Relaxed surfaces of Au9Ti24N16 (Cm)

Miller indices refer to the conventional cell with roughly a = 5.2 Å, b = 9.0 Å, c = 25.5 Å, beta = 93.9°. A slab's termination, or an adsorbate's site, needn't be the most stable one. Unless it was free, the lattice is the bulk crystal's, which may come from another functional.

A (001) slab (9 Au, 16 N and 24 Ti atoms), relaxed in r2SCAN:
49
Lattice="5.2168 0 0 2.6065 4.519 0 0 0 37.7586" pbc="T T F"
Au 5.204 0.023 7.375
Au 2.618 1.516 7.375
Au 5.202 3.009 7.375
Ti 1.734 0.009 9.488
Ti 6.949 3.022 9.488
Ti 4.342 1.515 9.583
N 3.473 0.01 10.636
N 6.079 1.515 10.636
N 3.472 3.021 10.636
Ti 2.521 1.515 11.832
Ti 5.251 3.092 11.832
Ti 2.642 4.457 11.832
N 1.734 0.009 13.077
N 6.949 3.021 13.077
Ti 0.943 1.515 14.324
Ti 3.432 3.09 14.324
Ti 6.04 4.459 14.324
N 5.212 0.008 15.52
N 2.602 1.515 15.52
N 5.211 3.022 15.52
Ti 4.342 1.515 16.577
Ti 1.734 0.009 16.665
Ti 6.95 3.021 16.665
Au 3.49 0.035 18.876
Au 6.05 1.513 18.876
Au 3.488 2.992 18.876
Ti 1.735 0.007 21.087
Ti 6.951 3.019 21.087
Ti 4.343 1.513 21.176
N 5.214 0.006 22.232
N 2.603 1.513 22.232
N 5.212 3.02 22.232
Ti 0.944 1.513 23.428
Ti 3.433 3.088 23.428
Ti 6.041 4.457 23.428
N 1.735 0.006 24.675
N 6.951 3.019 24.675
Ti 2.523 1.513 25.92
Ti 5.253 3.089 25.92
Ti 2.644 4.455 25.92
N 3.475 0.007 27.116
N 6.081 1.513 27.116
N 3.474 3.018 27.116
Ti 4.343 1.513 28.169
Ti 1.735 0.006 28.264
Ti 6.951 3.019 28.264
Au 5.205 0.02 30.377
Au 2.619 1.513 30.377
Au 5.204 3.006 30.377
